Relaxed structures from a DFT study of these cases:
- Sn on Ga's site with added H near the interface of amorphous SiO2 on amorphous InGaZnO4 (model 2)
- Sn on Ga's site near the interface of amorphous SiO2 on amorphous InGaZnO4 (model 2)

They can include metastable forms and reference structures, such as a clean host or a free molecule. Learned potentials proposed many of the starting structures, and made any amorphous part.

A periodic cell (Ga19HIn20O150Si35SnZn20, charge +2), relaxed in r2SCAN:
246
Lattice="11 0 0 0 11 0 0 0 26.7144" pbc="T T T"
In 8.427 5.761 0.055
In 0.016 9.043 0.053
Zn 9.054 1.177 0.232
O 7.025 1.46 0.185
O 3.568 9.033 0.162
Zn 10.798 3.53 0.567
O 7.266 3.948 0.553
O 6.733 6.875 0.713
Zn 5.926 0.127 0.899
O 6.837 9.454 0.915
Ga 2.604 10.498 1.076
O 9.769 10.579 1.054
Zn 2.686 7.536 1.205
O 9.772 7.845 1.315
Zn 2.465 2.54 1.674
O 3.955 6.19 1.669
O 4.284 0.057 1.773
O 9.625 2.44 1.82
O 1.475 9.181 1.808
O 1.104 4.058 1.981
O 9.133 5.322 2.087
O 1.725 0.844 2.152
Zn 10.707 0.741 2.349
Zn 10.731 6.579 2.342
In 8.522 9.237 2.277
In 5.745 6.568 2.518
In 7.92 3.409 2.571
O 1.509 6.825 2.938
O 3.54 3.28 3.044
In 2.829 5.206 3.154
O 7.486 7.593 3.404
Ga 4.591 10.274 3.435
O 6.69 1.981 3.451
O 6.78 5.035 3.626
Ga 1.684 8.589 3.598
In 0.036 3.589 3.684
O 3.585 8.749 3.699
O 8.926 10.704 3.7
Ga 8.532 5.961 3.812
O 6.369 10.168 3.823
Zn 4.894 2.384 4.022
Zn 1.995 0.853 4.234
O 0.206 1.624 4.174
O 9.172 4.055 4.408
O 4.475 6.219 4.391
O 3.924 0.627 4.509
Ga 7.402 0.629 4.526
O 10.076 6.745 4.459
O 1.002 10.018 4.633
Zn 6.738 8.532 4.96
Zn 10.205 0.197 5.076
O 1.533 4.587 5.062
Ga 5.758 5.138 5.312
Ga 3.763 7.663 5.418
O 1.858 7.73 5.509
O 4.596 3.594 5.655
O 8.698 1.303 5.78
O 5.024 8.973 6.008
Ga 2.737 3.513 6.083
In 0.308 6.241 6.097
O 6.659 6.784 6.123
O 6.205 1.007 6.284
O 2.247 1.708 6.252
O 7.991 9.477 6.305
In 9.047 3.298 6.423
O 7.075 4.303 6.39
Ga 1.248 9.39 6.399
In 4.354 0.054 6.513
H 7.231 9.5 6.916
O 3.979 6.592 7.008
O 10.855 10.763 6.973
O 9.603 5.32 7.134
Zn 6.02 2.849 7.209
Ga 7.823 5.911 7.277
O 2.713 9.953 7.294
Ga 0.811 1.389 7.448
O 0.094 8.209 7.414
Zn 7.793 0.743 7.494
O 10.866 2.956 7.466
Zn 5.511 7.659 7.549
Sn 9.415 9.199 7.775
O 2.794 3.989 7.853
O 7.998 2.533 8.196
O 1.128 6.025 8.24
Ga 2.997 5.793 8.313
O 8.431 7.546 8.35
O 4.45 0.681 8.589
Zn 3.294 2.403 8.848
Zn 0.04 4.439 8.759
O 8.331 10.433 8.856
O 5.409 3.168 9.006
O 7.135 5.515 8.996
O 5.483 8.833 8.983
O 1.621 1.305 9.089
In 3.586 9.776 9.199
Ga 0.727 7.731 9.303
O 2.571 7.87 9.624
O 4.135 5.798 9.79
Ga 8.734 6.244 9.816
Ga 8.576 2.769 9.901
Ga 5.681 4.758 9.88
O 0.23 9.548 9.983
O 9.95 1.584 10.151
O 9.432 4.443 10.185
O 10.39 6.998 10.307
In 5.342 1.481 10.415
Zn 9.655 10.719 10.384
Ga 0.704 1.974 10.522
In 6.829 8.901 10.52
O 3.612 2.593 10.803
O 1.013 3.814 10.768
O 3.362 10.552 11.079
O 7.336 2.146 11.151
Ga 3.628 7.106 11.15
O 7.869 7.121 11.203
O 5.951 10.693 11.319
Ga 2.723 3.911 11.625
O 8.547 9.717 11.63
O 5.937 4.761 11.701
In 1.45 10.05 11.662
Zn 10.554 4.681 11.933
O 5.261 7.917 11.854
O 0.832 1.056 12.085
O 2.975 5.667 12.223
In 9.619 7.929 12.307
O 2.638 8.239 12.347
In 7.395 0.344 12.637
Zn 6.944 3.415 12.688
In 6.674 6.392 12.806
In 4.245 9.692 12.835
O 10.744 6.29 12.914
Zn 1.442 6.981 13.23
O 0.217 9.125 13.233
O 2.562 3.387 13.381
O 6.073 1.952 13.534
O 8.085 4.756 13.528
O 10.333 3.471 13.603
O 8.938 0.733 13.83
O 8.118 7.58 13.847
O 2.385 10.507 13.787
In 0.924 2.075 13.883
O 5.638 10.561 14.13
In 3.436 5.021 14.277
O 5.237 6.21 14.384
Si 1.073 9.858 14.448
Si 9.179 4.118 14.586
Si 5.555 1.062 14.798
O 0.122 0.075 14.988
Si 9.476 0.002 15.14
O 2.154 6.45 15.1
O 4.071 1.484 15.268
O 8.907 9.514 15.311
O 8.294 3.045 15.423
Si 8.119 8.119 15.377
O 3.973 8.246 15.539
O 1.596 2.506 15.721
Si 5.244 7.238 15.682
O 1.357 8.854 15.668
O 9.845 5.049 15.75
O 6.544 8.154 15.785
Si 2.48 7.757 16.031
O 6.559 1.208 16.065
Si 3.106 2.407 16.169
O 3.861 3.959 16.157
O 9.146 0.798 16.492
Si 7.966 1.894 16.507
O 8.835 7.26 16.514
O 5.013 6.23 16.924
Si 9.389 5.862 17.087
Si 4.624 4.746 17.429
O 2.529 7.577 17.614
O 3.119 1.951 17.695
O 5.915 3.922 17.84
O 8.224 5.095 17.901
O 7.969 2.455 18.013
O 10.549 6.198 18.158
O 0.718 0.791 18.436
Si 7.389 3.867 18.521
O 3.619 4.823 18.66
Si 1.982 1.78 18.827
Si 2.563 7.942 19.197
O 1.368 3.203 19.275
O 9.843 9.787 19.282
O 2.978 9.476 19.476
Si 10.832 0.059 19.596
Si 10.841 6.565 19.722
O 1.121 7.543 19.778
O 2.861 1.099 20.006
O 3.645 7.052 19.98
O 7.353 3.903 20.126
Si 3.779 5.463 20.154
O 9.907 1.143 20.392
O 9.673 7.435 20.449
O 0.098 5.165 20.513
Si 9.272 8.995 20.626
Si 2.539 10.615 20.554
Si 1.234 4.014 20.67
O 0.942 10.511 20.657
O 5.232 5.247 20.753
O 2.628 4.766 21.038
O 7.681 9.054 20.99
Si 6.489 4.474 21.374
Si 9.383 0.592 21.833
O 0.969 2.889 21.804
O 7.762 0.543 21.949
O 9.805 9.976 21.868
O 3.177 10.49 22.006
O 7.353 5.503 22.242
Si 7.229 10.013 22.248
O 5.904 3.259 22.262
O 5.638 9.879 22.341
O 10.043 1.51 22.985
Si 4.394 10.624 23.033
Si 0.465 2.266 23.193
O 4.873 1.119 23.401
O 9.635 4.972 23.394
O 8.869 7.397 23.384
Si 8.282 5.879 23.504
Si 5.332 2.64 23.614
O 7.823 9.707 23.74
O 1.405 1.219 24.031
O 3.987 3.394 24.188
O 0.489 3.472 24.264
O 0.96 6.012 24.265
Si 8.891 8.67 24.383
O 3.898 9.936 24.406
Si 10.799 4.898 24.482
O 6.479 2.81 24.768
O 3.245 7.35 24.814
O 7.569 5.62 24.906
O 10.31 9.226 24.853
Si 2.071 6.38 25.38
Si 4.032 8.661 25.37
O 5.616 8.335 25.452
Si 1.242 1.262 25.65
Si 3.489 3.54 25.711
O 8.208 8.155 25.803
O 2.757 4.964 25.923
O 10.265 4.928 26.044
O 10.829 1.817 26.23
O 2.42 2.358 26.256
O 1.56 10.801 26.269
Si 6.388 2.912 26.38
Si 6.777 8.234 26.536
O 1.313 7.16 26.584
O 4.781 3.193 26.687

A periodic cell (Ga19HIn20O150Si35SnZn20, charge +2), relaxed in r2SCAN:
246
Lattice="11 0 0 0 11 0 0 0 26.7144" pbc="T T T"
In 8.35 5.707 0.037
O 1.313 6.971 0.038
In 10.988 9.092 0.04
Zn 8.983 1.143 0.207
O 6.992 1.404 0.162
O 3.569 9.071 0.153
Zn 10.704 3.429 0.546
O 7.243 3.91 0.551
O 6.724 6.871 0.713
Zn 5.893 0.096 0.934
O 6.833 9.442 0.893
O 9.735 10.56 0.981
Ga 2.554 10.533 1.067
Zn 2.76 7.625 1.25
O 9.853 7.827 1.297
Zn 2.351 2.608 1.638
Zn 0.026 6.311 1.65
O 3.981 6.256 1.714
O 4.224 0.077 1.762
O 9.544 2.409 1.792
O 1.483 9.165 1.786
O 0.98 4.166 1.899
O 1.601 0.888 2.069
O 9.152 5.369 2.066
In 8.563 9.214 2.242
Zn 10.555 0.748 2.405
In 7.948 3.5 2.616
In 5.779 6.658 2.566
O 3.415 3.327 3.019
O 1.376 6.773 3.007
In 2.865 5.302 3.225
O 6.636 2.067 3.38
O 7.503 7.687 3.405
Ga 4.55 10.262 3.417
O 8.971 10.835 3.535
O 6.844 5.127 3.628
Ga 1.575 8.542 3.602
In 0.128 3.64 3.722
O 3.515 8.751 3.676
O 6.351 10.236 3.719
Ga 8.664 6.106 3.786
Zn 4.827 2.429 3.952
Zn 1.942 0.803 4.087
O 0.246 1.686 4.249
O 3.841 0.653 4.414
Ga 7.39 0.687 4.381
O 9.27 4.159 4.414
O 4.479 6.28 4.42
O 0.949 10.025 4.573
O 9.829 6.983 4.877
Zn 6.815 8.68 5.014
Zn 10.153 0.203 5.103
O 1.567 4.639 5.09
Ga 5.804 5.159 5.275
Ga 3.734 7.743 5.426
O 8.641 1.381 5.631
O 4.615 3.671 5.562
O 1.811 7.801 5.551
O 5.017 9.063 5.939
O 8.151 9.68 6.03
Ga 2.822 3.616 6.109
In 0.288 6.279 6.136
O 6.654 6.75 6.136
O 6.13 1.032 6.227
In 4.254 0.147 6.431
O 2.528 1.789 6.415
In 9.1 3.27 6.405
O 7.086 4.228 6.358
Ga 1.169 9.488 6.405
O 0.015 10.951 6.899
O 3.948 6.793 7.058
Zn 6.114 2.766 7.231
Zn 7.811 0.534 7.277
O 9.562 5.256 7.267
Ga 7.744 5.766 7.3
O 2.701 9.992 7.313
Ga 0.97 1.448 7.432
O 10.956 2.977 7.425
Zn 5.593 7.774 7.462
O 10.982 8.326 7.463
Sn 9.08 8.889 7.513
O 2.833 4.218 7.836
O 8.027 2.346 8.131
O 1.05 6.09 8.212
Ga 2.966 6.022 8.367
O 8.155 7.389 8.374
O 4.867 0.296 8.631
H 5.578 10.621 8.624
Zn 10.98 4.477 8.691
O 8.353 10.251 8.764
Zn 3.238 2.781 8.989
O 5.303 3.014 8.988
O 7.152 5.223 9.04
O 5.449 8.753 9.043
O 1.782 1.436 9.109
In 3.48 9.601 9.2
Ga 0.644 7.77 9.278
O 2.546 7.704 9.585
Ga 8.599 2.647 9.831
O 4.157 5.745 9.823
Ga 8.682 6.086 9.835
Ga 5.636 4.619 9.913
O 9.997 1.478 10.12
O 0.447 9.541 10.061
Zn 9.764 10.558 10.127
O 9.464 4.332 10.202
O 10.256 7.058 10.215
In 5.247 1.371 10.539
Ga 0.72 1.955 10.521
In 6.893 8.806 10.5
O 1.047 3.787 10.817
O 3.666 2.648 10.906
O 3.448 10.579 11.021
O 7.339 2.079 11.103
Ga 3.706 7.024 11.189
O 7.859 7.012 11.215
O 6.016 10.594 11.363
O 8.643 9.662 11.538
Ga 2.692 3.909 11.736
O 5.917 4.679 11.735
In 1.536 10.092 11.752
Zn 10.559 4.611 11.941
O 5.321 7.845 11.877
O 0.903 1.082 12.111
O 2.996 5.66 12.294
In 9.643 7.887 12.265
O 2.72 8.245 12.283
In 7.541 0.316 12.535
Zn 6.956 3.341 12.672
In 6.694 6.319 12.832
O 10.808 6.267 12.811
In 4.347 9.638 12.797
Zn 1.466 7.035 13.223
O 0.307 9.02 13.305
O 6.13 1.831 13.482
O 2.552 3.395 13.48
O 8.091 4.696 13.527
O 10.34 3.434 13.617
O 8.994 0.697 13.824
O 8.164 7.532 13.839
O 2.437 10.462 13.794
In 0.928 2.059 13.931
O 5.632 10.469 14.176
In 3.438 5.042 14.342
O 5.261 6.188 14.415
Si 1.133 9.826 14.495
Si 9.181 4.071 14.595
Si 5.593 0.983 14.776
O 0.162 0.049 14.982
O 2.151 6.496 15.104
Si 9.516 10.96 15.137
O 4.128 1.488 15.244
O 8.96 9.47 15.302
O 8.3 2.998 15.428
Si 8.166 8.078 15.367
O 4.022 8.219 15.597
O 9.857 5.005 15.749
Si 5.291 7.213 15.715
O 1.626 2.434 15.77
O 6.597 8.121 15.792
O 1.435 8.906 15.772
O 6.592 1.142 16.047
Si 2.523 7.759 16.079
Si 3.153 2.373 16.172
O 3.877 3.944 16.178
O 9.181 0.758 16.486
Si 7.984 1.838 16.506
O 8.872 7.22 16.513
O 5.073 6.196 16.953
Si 9.409 5.819 17.091
Si 4.652 4.718 17.451
O 3.18 1.916 17.701
O 2.573 7.51 17.652
O 5.93 3.871 17.858
O 8.246 5.044 17.902
O 7.984 2.4 18.01
O 10.574 6.155 18.157
O 0.752 0.763 18.42
Si 7.411 3.813 18.522
O 3.634 4.809 18.669
Si 2.018 1.752 18.811
Si 2.589 7.905 19.227
O 1.398 3.174 19.261
O 9.869 9.758 19.259
O 3.002 9.442 19.484
Si 10.856 0.033 19.575
Si 10.86 6.534 19.719
O 1.137 7.513 19.789
O 2.884 1.074 20
O 3.66 7.02 20.032
O 7.378 3.841 20.127
Si 3.795 5.427 20.171
O 9.922 1.118 20.361
O 9.687 7.407 20.433
O 0.116 5.132 20.509
Si 2.557 10.592 20.547
Si 9.289 8.97 20.602
O 0.959 10.487 20.644
Si 1.25 3.979 20.659
O 5.253 5.191 20.745
O 2.643 4.723 21.047
O 7.697 9.024 20.962
Si 6.505 4.415 21.367
Si 9.382 0.572 21.798
O 0.966 2.858 21.79
O 9.813 9.96 21.841
O 7.76 0.514 21.903
O 3.193 10.479 21.999
O 7.367 5.455 22.22
Si 7.24 9.982 22.219
O 5.914 3.205 22.258
O 5.65 9.828 22.319
O 10.019 1.503 22.954
Si 4.414 10.576 23.021
Si 0.445 2.248 23.175
O 4.92 1.055 23.42
O 9.635 4.965 23.405
O 8.842 7.377 23.354
Si 8.271 5.858 23.488
Si 5.349 2.588 23.615
O 7.842 9.698 23.714
O 1.376 1.188 24.004
O 3.984 3.318 24.176
O 0.474 3.451 24.253
O 0.951 5.987 24.351
Si 8.89 8.641 24.362
O 3.884 9.871 24.369
Si 10.784 4.872 24.503
O 6.485 2.798 24.77
O 10.33 9.157 24.817
O 7.536 5.603 24.878
O 3.189 7.32 24.915
O 5.599 8.293 25.445
Si 4.02 8.638 25.379
Si 2.072 6.29 25.473
Si 1.198 1.223 25.62
Si 3.489 3.452 25.7
O 8.198 8.139 25.781
O 2.788 4.882 25.942
O 10.229 4.898 26.063
O 10.775 1.77 26.178
O 2.383 2.305 26.235
O 1.525 10.759 26.23
Si 6.376 2.861 26.385
Si 6.771 8.223 26.523
O 4.764 3.103 26.685

A periodic cell (Ga19HIn20O150Si35SnZn20, charge +2), relaxed in r2SCAN:
246
Lattice="11 0 0 0 11 0 0 0 26.7144" pbc="T T T"
In 0.013 9.036 0.025
In 8.434 5.788 0.065
Zn 9.053 1.181 0.204
O 7.023 1.475 0.176
O 3.568 9.038 0.156
O 7.277 3.964 0.544
Zn 10.794 3.536 0.564
O 6.743 6.903 0.723
Zn 5.906 0.156 0.89
O 6.808 9.474 0.897
O 9.762 10.558 0.953
Ga 2.587 10.504 1.075
Zn 2.696 7.539 1.195
O 9.768 7.835 1.301
Zn 2.434 2.532 1.676
O 3.978 6.21 1.673
O 4.266 0.067 1.773
O 9.629 2.455 1.817
O 1.469 9.176 1.794
O 1.096 4.071 1.983
O 1.666 0.843 2.144
O 9.13 5.336 2.095
In 8.511 9.251 2.235
Zn 10.743 6.573 2.326
Zn 10.632 0.726 2.352
In 5.753 6.642 2.542
In 7.926 3.441 2.566
O 1.516 6.822 2.93
O 3.516 3.268 3.044
In 2.839 5.205 3.134
O 6.668 2.02 3.414
O 7.493 7.642 3.432
Ga 4.611 10.274 3.431
O 8.974 10.878 3.473
O 6.791 5.074 3.624
Ga 1.678 8.588 3.58
In 0.04 3.572 3.688
O 3.589 8.752 3.674
Ga 8.534 6.006 3.809
O 6.398 10.194 3.798
Zn 4.876 2.377 4.023
Zn 1.977 0.843 4.2
O 0.218 1.634 4.262
Ga 7.438 0.654 4.422
O 9.183 4.07 4.421
O 4.47 6.224 4.384
O 3.897 0.616 4.488
O 10.094 6.744 4.464
O 0.989 10.006 4.618
Zn 10.148 0.136 5.037
O 1.536 4.593 5.078
Zn 6.878 8.642 5.091
Ga 5.755 5.14 5.283
Ga 3.767 7.68 5.38
O 1.86 7.736 5.499
O 4.596 3.619 5.642
O 8.664 1.31 5.719
O 8.368 9.589 5.906
O 5.025 8.994 5.979
Ga 2.754 3.544 6.097
In 0.315 6.238 6.094
O 6.656 6.779 6.145
O 6.138 1.053 6.257
O 2.336 1.723 6.307
In 9.067 3.255 6.411
O 7.074 4.265 6.359
Ga 1.276 9.387 6.385
In 4.32 0.081 6.507
O 10.931 10.81 6.943
O 3.945 6.621 6.997
Zn 6.014 2.832 7.199
O 9.59 5.325 7.184
Ga 7.797 5.808 7.226
O 2.733 9.928 7.312
Zn 7.697 0.647 7.386
Ga 0.854 1.409 7.432
O 0.083 8.24 7.429
O 10.88 2.96 7.473
Zn 5.454 7.71 7.489
Sn 9.419 9.328 7.491
O 2.812 4.016 7.875
O 8.002 2.454 8.16
O 1.116 6.033 8.229
O 8.403 7.635 8.23
Ga 2.992 5.832 8.325
H 7.528 8.025 8.4
O 4.464 0.65 8.62
Zn 3.298 2.405 8.847
Zn 0.068 4.432 8.764
O 8.353 10.394 8.759
O 5.434 3.168 9.004
O 7.145 5.554 8.978
O 5.539 8.755 9.028
O 1.631 1.304 9.095
In 3.611 9.743 9.212
Ga 0.688 7.75 9.279
O 2.557 7.841 9.627
O 4.155 5.817 9.794
Ga 8.576 2.673 9.864
Ga 5.678 4.758 9.873
Ga 8.715 6.104 9.882
O 0.256 9.495 10.082
O 9.948 1.508 10.172
O 9.409 4.352 10.221
O 10.308 6.978 10.207
Zn 9.647 10.622 10.276
In 5.342 1.468 10.417
Ga 0.692 1.938 10.524
In 6.761 8.89 10.668
O 3.631 2.601 10.801
O 1.002 3.787 10.764
O 7.336 2.111 11.147
O 3.385 10.508 11.101
Ga 3.615 7.093 11.169
O 7.854 7.086 11.199
O 5.939 10.701 11.381
Ga 2.708 3.89 11.628
O 8.538 9.706 11.621
O 5.976 4.752 11.684
In 1.468 10.044 11.702
O 5.252 7.895 11.924
Zn 10.553 4.616 11.957
O 0.865 1.055 12.103
O 2.974 5.644 12.225
In 9.628 7.929 12.263
O 2.643 8.221 12.377
In 7.429 0.363 12.639
Zn 6.955 3.396 12.672
O 10.753 6.283 12.831
In 6.689 6.357 12.838
In 4.235 9.681 12.897
Zn 1.429 6.978 13.249
O 0.217 9.093 13.27
O 2.551 3.373 13.385
O 8.092 4.731 13.539
O 6.1 1.946 13.553
O 10.34 3.454 13.627
O 8.96 0.738 13.846
O 8.143 7.567 13.833
O 2.377 10.493 13.821
In 0.932 2.052 13.905
O 5.636 10.555 14.167
In 3.423 5.006 14.282
O 5.236 6.173 14.394
Si 1.065 9.837 14.48
Si 9.182 4.101 14.605
Si 5.564 1.06 14.815
O 0.122 0.06 15.018
O 2.141 6.437 15.109
Si 9.476 10.996 15.16
O 4.078 1.495 15.268
O 8.894 9.513 15.309
O 8.303 3.034 15.45
Si 8.124 8.109 15.364
O 3.972 8.221 15.528
O 1.603 2.506 15.736
Si 5.246 7.217 15.68
O 1.359 8.841 15.702
O 9.85 5.049 15.752
O 6.545 8.135 15.754
Si 2.483 7.739 16.044
O 6.557 1.208 16.09
Si 3.114 2.408 16.181
O 3.863 3.961 16.168
O 9.141 0.784 16.515
Si 7.966 1.886 16.534
O 8.833 7.256 16.509
O 5.027 6.227 16.935
Si 9.388 5.861 17.09
Si 4.628 4.745 17.442
O 2.554 7.56 17.625
O 3.132 1.948 17.705
O 5.915 3.917 17.856
O 8.224 5.091 17.899
O 7.973 2.453 18.036
O 10.549 6.201 18.157
O 0.725 0.793 18.433
Si 7.392 3.867 18.535
O 3.615 4.831 18.665
Si 1.986 1.782 18.831
Si 2.57 7.943 19.206
O 1.372 3.207 19.272
O 9.843 9.791 19.272
O 2.985 9.477 19.475
Si 10.836 0.059 19.591
Si 10.842 6.571 19.721
O 1.12 7.55 19.771
O 2.861 1.102 20.013
O 3.642 7.054 20.001
O 7.364 3.911 20.137
Si 3.777 5.464 20.163
O 9.916 1.148 20.385
O 9.671 7.44 20.443
O 0.101 5.169 20.51
Si 9.27 9.002 20.618
O 0.944 10.504 20.65
Si 2.541 10.614 20.556
Si 1.234 4.015 20.669
O 5.234 5.245 20.746
O 2.628 4.763 21.044
O 7.679 9.063 20.979
Si 6.485 4.473 21.381
Si 9.383 0.599 21.824
O 0.962 2.889 21.797
O 7.761 0.554 21.928
O 9.804 9.984 21.857
O 3.176 10.491 22.008
Si 7.228 10.025 22.236
O 5.892 3.253 22.255
O 7.335 5.501 22.257
O 5.638 9.889 22.331
O 10.04 1.514 22.981
Si 4.395 10.628 23.033
Si 0.46 2.273 23.191
O 4.873 1.121 23.406
O 9.624 4.988 23.397
O 8.838 7.41 23.367
Si 8.268 5.89 23.512
Si 5.327 2.644 23.616
O 7.827 9.731 23.728
O 1.406 1.231 24.026
O 3.982 3.398 24.189
O 0.479 3.483 24.253
O 0.956 6.018 24.26
Si 8.887 8.68 24.368
O 3.9 9.939 24.403
Si 10.792 4.909 24.481
O 6.48 2.828 24.761
O 3.237 7.356 24.804
O 10.325 9.2 24.816
O 7.567 5.641 24.92
Si 2.068 6.384 25.374
O 5.61 8.322 25.437
Si 4.028 8.662 25.365
Si 1.244 1.271 25.647
Si 3.491 3.548 25.713
O 8.203 8.185 25.795
O 2.757 4.971 25.921
O 10.264 4.939 26.044
O 10.831 1.834 26.218
O 2.422 2.365 26.258
O 1.567 10.809 26.256
Si 6.393 2.931 26.375
Si 6.768 8.248 26.525
O 1.313 7.16 26.582
O 4.787 3.208 26.685

A periodic cell (Ga19HIn20O150Si35SnZn20, charge +2), relaxed in r2SCAN:
246
Lattice="11 0 0 0 11 0 0 0 26.7144" pbc="T T T"
O 7.032 1.393 0.141
In 8.424 5.784 0.109
O 3.573 8.998 0.084
Zn 9.063 1.076 0.236
Zn 10.761 3.461 0.548
O 7.304 3.881 0.466
O 6.618 6.841 0.643
Zn 5.885 0.115 0.883
O 6.758 9.42 0.854
O 9.767 10.446 0.987
Zn 2.717 7.502 1.087
Ga 2.582 10.411 1.089
O 9.709 7.704 1.166
Zn 2.395 2.395 1.673
O 3.833 6.142 1.693
O 1.549 8.992 1.807
O 4.265 10.962 1.797
O 9.621 2.355 1.874
O 1.061 3.934 1.985
O 9.016 5.269 2.127
O 1.654 0.702 2.178
In 8.46 9.127 2.184
Zn 10.573 6.535 2.377
Zn 10.603 0.524 2.464
In 7.868 3.384 2.499
In 5.641 6.58 2.497
O 3.545 3.171 2.947
In 2.75 5.066 3.116
O 1.307 6.659 3.236
O 7.348 7.604 3.268
O 6.665 1.911 3.395
O 6.629 4.88 3.436
Ga 4.644 10.166 3.448
O 8.992 10.65 3.546
In 10.901 3.319 3.596
Ga 1.807 8.457 3.603
O 3.703 8.595 3.703
O 6.419 10.11 3.842
Ga 8.269 5.96 3.931
Zn 4.837 2.235 3.978
Zn 1.959 0.714 4.277
O 0.164 1.427 4.287
O 9.829 6.888 4.301
Ga 7.457 0.572 4.407
O 9.15 4.029 4.434
O 4.427 6.054 4.417
O 3.897 0.472 4.538
O 1.048 9.835 4.614
O 1.489 4.431 4.987
Zn 7.004 8.53 5.081
Ga 5.756 4.898 5.159
Zn 10.102 10.85 5.204
In 0.354 6.212 5.433
O 7.091 6.424 5.543
Ga 3.915 7.521 5.488
O 4.545 3.456 5.588
O 2.024 7.611 5.602
O 8.695 1.197 5.691
O 5.203 8.815 6.043
Ga 2.736 3.465 6.075
O 8.458 9.454 6.13
O 6.231 0.847 6.321
O 2.307 1.674 6.31
In 9.038 3.146 6.389
O 6.996 4.073 6.377
Ga 1.283 9.316 6.409
In 4.411 10.914 6.544
O 10.972 7.963 7.024
O 0.06 10.696 7.005
O 9.591 5.28 7.068
Ga 7.725 5.673 7.152
O 4.18 6.568 7.152
Zn 7.893 0.335 7.346
Zn 6.102 2.589 7.28
O 2.802 9.77 7.312
Ga 0.844 1.331 7.435
O 10.839 2.879 7.477
H 0.384 7.325 7.688
Zn 5.598 7.809 7.728
O 2.652 4.083 7.822
Sn 9.113 8.579 7.765
O 7.539 7.389 8.041
O 8.024 2.229 8.162
Zn 0.012 4.575 8.407
Ga 2.993 5.851 8.356
O 4.385 0.698 8.6
O 1.141 6.176 8.66
Zn 3.252 2.479 8.829
O 5.324 3.155 8.948
O 8.364 10.072 8.9
O 7.208 5.138 8.996
O 1.623 1.281 9.133
O 5.272 8.877 9.241
O 9.862 7.384 9.308
In 3.43 9.889 9.304
Ga 8.586 2.756 9.815
Ga 8.555 6.108 9.822
Ga 5.605 4.718 9.873
O 4.123 5.856 9.85
O 2.471 8.02 9.945
Ga 0.65 7.483 10.078
O 9.938 1.552 10.201
O 9.48 4.463 10.176
Zn 9.661 10.665 10.276
In 5.277 1.495 10.404
Ga 0.692 2.003 10.535
In 6.839 9.045 10.534
O 3.651 2.741 10.798
O 0.051 9.287 10.751
O 1.061 3.798 10.863
O 7.318 2.246 11.113
Ga 3.734 7.228 11.223
O 8 7.206 11.201
O 3.378 10.747 11.187
O 5.951 10.809 11.425
Ga 2.748 4.019 11.656
O 5.951 4.892 11.68
O 8.468 9.895 11.715
Zn 10.611 4.717 11.832
O 0.107 6.691 11.809
O 5.403 7.989 11.944
In 1.554 10.158 11.933
O 0.817 1.135 12.151
O 2.961 5.799 12.267
In 9.654 8.273 12.328
O 2.864 8.398 12.525
In 7.457 0.561 12.645
Zn 6.921 3.528 12.619
In 6.756 6.491 12.81
In 4.397 9.838 12.874
Zn 1.503 7.185 13.224
O 2.633 3.489 13.419
O 8.102 4.836 13.49
O 6.12 2.093 13.569
O 10.444 3.771 13.587
O 0.344 8.934 13.596
O 9.04 0.916 13.831
In 0.959 2.217 13.871
O 8.361 7.542 13.875
O 2.374 10.609 13.93
O 5.697 10.704 14.232
In 3.447 5.151 14.3
O 5.29 6.233 14.398
Si 9.202 4.26 14.565
Si 1.135 9.915 14.687
Si 5.584 1.22 14.839
O 0.118 0.117 15.082
Si 9.482 0.122 15.145
O 2.112 6.604 15.08
O 8.832 9.659 15.192
O 4.081 1.627 15.26
O 8.426 3.127 15.405
Si 8.217 8.197 15.365
O 4.049 8.248 15.63
O 1.575 2.619 15.723
O 9.799 5.26 15.705
Si 5.319 7.244 15.704
O 6.631 8.146 15.697
O 1.523 9.041 15.973
O 6.562 1.434 16.115
Si 2.547 7.809 16.125
Si 3.092 2.519 16.167
O 3.84 4.071 16.19
O 9.111 0.855 16.52
Si 8.015 2.031 16.523
O 8.958 7.479 16.588
O 5.13 6.254 16.964
Si 9.376 6.002 17.1
Si 4.643 4.798 17.472
O 3.092 2.013 17.675
O 2.613 7.441 17.674
O 8.134 5.274 17.837
O 5.91 3.931 17.884
O 8.087 2.637 18.004
O 10.553 6.164 18.183
O 0.694 0.812 18.395
Si 7.404 3.997 18.52
O 3.626 4.882 18.69
Si 1.957 1.797 18.801
Si 2.574 7.91 19.234
O 9.831 9.778 19.23
O 1.347 3.209 19.285
O 2.978 9.458 19.429
Si 10.813 0.056 19.548
Si 10.844 6.551 19.744
O 1.11 7.545 19.777
O 2.853 1.089 19.948
O 7.402 4.015 20.122
O 3.616 7.055 20.104
Si 3.769 5.461 20.212
O 9.888 1.133 20.353
O 9.659 7.424 20.428
O 0.107 5.162 20.548
Si 2.527 10.607 20.495
Si 9.259 8.987 20.577
O 0.931 10.499 20.594
Si 1.226 3.991 20.698
O 5.229 5.241 20.781
O 7.666 9.039 20.922
O 2.63 4.721 21.071
Si 6.491 4.471 21.389
Si 9.355 0.572 21.788
O 0.954 2.851 21.813
O 9.791 9.963 21.815
O 7.732 0.519 21.882
O 3.159 10.488 21.946
O 5.907 3.206 22.208
Si 7.203 9.987 22.185
O 7.307 5.485 22.304
O 5.613 9.829 22.27
O 10.009 1.474 22.954
Si 4.378 10.582 22.971
Si 0.435 2.21 23.194
O 4.888 1.061 23.353
O 9.605 4.932 23.402
O 8.851 7.372 23.364
Si 8.269 5.861 23.538
Si 5.337 2.584 23.567
O 7.804 9.691 23.671
O 1.364 1.148 24.026
O 3.984 3.318 24.153
O 0.946 5.928 24.234
O 0.442 3.402 24.274
Si 8.855 8.656 24.347
O 3.841 9.882 24.32
Si 10.768 4.837 24.491
O 6.495 2.754 24.705
O 3.225 7.285 24.76
O 10.287 9.197 24.798
O 7.582 5.626 24.951
Si 2.068 6.297 25.333
O 5.59 8.303 25.339
Si 4.006 8.615 25.285
Si 1.223 1.184 25.649
Si 3.494 3.456 25.683
O 8.153 8.181 25.764
O 2.765 4.889 25.883
O 10.251 4.881 26.053
O 10.815 1.747 26.236
O 2.419 2.274 26.236
Si 6.412 2.85 26.319
O 1.539 10.721 26.274
O 1.311 7.087 26.536
Si 6.707 8.2 26.472
O 4.801 3.114 26.634
In 10.997 8.943 26.699
